Relaxed surfaces of CeSiO4 (I41/amd)

Miller indices refer to the conventional cell with roughly a = 7.0 Å, c = 6.2 Å. A slab's termination, or an adsorbate's site, needn't be the most stable one. Unless it was free, the lattice is the bulk crystal's, which may come from another functional.

A (310) slab (10 Ce, 40 O and 10 Si atoms), relaxed in r2SCAN:
60
Lattice="6.2336 0 0 -3.1168 11.0613 0 0 0 27.908" pbc="T T F"
O 2.583 10.335 7.872
O 1.964 0.429 8.441
Si -2.396 10.533 8.901
O 3.422 6.784 8.979
Ce 0.713 10.474 9.031
O -1.43 9.238 9.289
O 1.179 8.332 9.572
Si 2.252 7.17 10.026
O 2.717 3.474 10.103
Ce -0.986 7.174 10.107
O 2.898 11.004 10.187
O 1.182 5.984 10.373
O -1.261 4.986 10.689
O 3.355 0.121 11.105
Si 3.905 3.835 11.143
Ce 0.892 3.886 11.229
O 3.226 7.586 11.298
O 4.98 2.643 11.465
O 1.296 1.746 11.961
O -0.339 7.892 12.199
Si 2.332 0.538 12.313
Ce 5.462 0.559 12.289
O 2.951 4.289 12.413
O -1.841 10.419 12.71
O 1.768 9.473 12.987
O 0.311 4.586 13.314
Si 0.722 8.283 13.388
Ce 3.821 8.296 13.397
O 3.404 0.94 13.472
O 1.778 7.097 13.789
O 4.456 6.176 14.118
O -0.288 1.272 14.436
Si -0.722 4.991 14.52
Ce 2.413 4.978 14.511
O -0.311 8.688 14.594
O 4.466 3.801 14.921
O 1.841 2.855 15.198
O 3.283 8.985 15.495
Si 0.785 1.674 15.595
Ce 3.889 1.654 15.619
O 0.339 5.381 15.709
O 1.82 0.466 15.947
O 1.253 10.631 16.443
O 3.008 5.688 16.61
Ce -0.892 9.387 16.679
O -0.238 2.091 16.803
Si 2.329 9.439 16.765
O 1.26 8.288 17.219
O -1.182 7.289 17.535
O 3.336 2.27 17.721
Ce 0.986 6.099 17.801
O -2.717 9.799 17.804
Si 3.982 6.103 17.882
O -1.179 4.941 18.336
O 1.43 4.035 18.619
Ce -0.713 2.8 18.877
O 2.811 6.49 18.929
Si 2.396 2.74 19.007
O 1.153 1.784 19.467
O 3.651 2.938 20.036
